Relaxed crystal structures

Cs2BH4 (P21/m), relaxed in r2SCAN+rVV10:
{"group": "P2_1/m", "cell": {"a": 8.79, "b": 5.107, "c": 9.578, "beta": 107.32}, "sites": [["Cs", "2e", 0.0057, 0.25, 0.2607], ["Cs", "2e", 0.4907, 0.25, 0.7351], ["B", "2e", 0.7527, 0.25, 0.5015], ["H", "2e", 0.7086, 0.25, 0.3673], ["H", "2e", 0.899, 0.25, 0.5457], ["H", "4f", 0.2986, 0.5535, 0.4538]]}

SiSe (Pnma), no spin, relaxed in r2SCAN+rVV10:
{"group": "Pnma", "cell": {"a": 11.266, "b": 3.605, "c": 4.263}, "sites": [["Si", "4c", 0.0288, 0.25, 0.1826], ["Se", "4c", 0.862, 0.25, 0.5117]]}
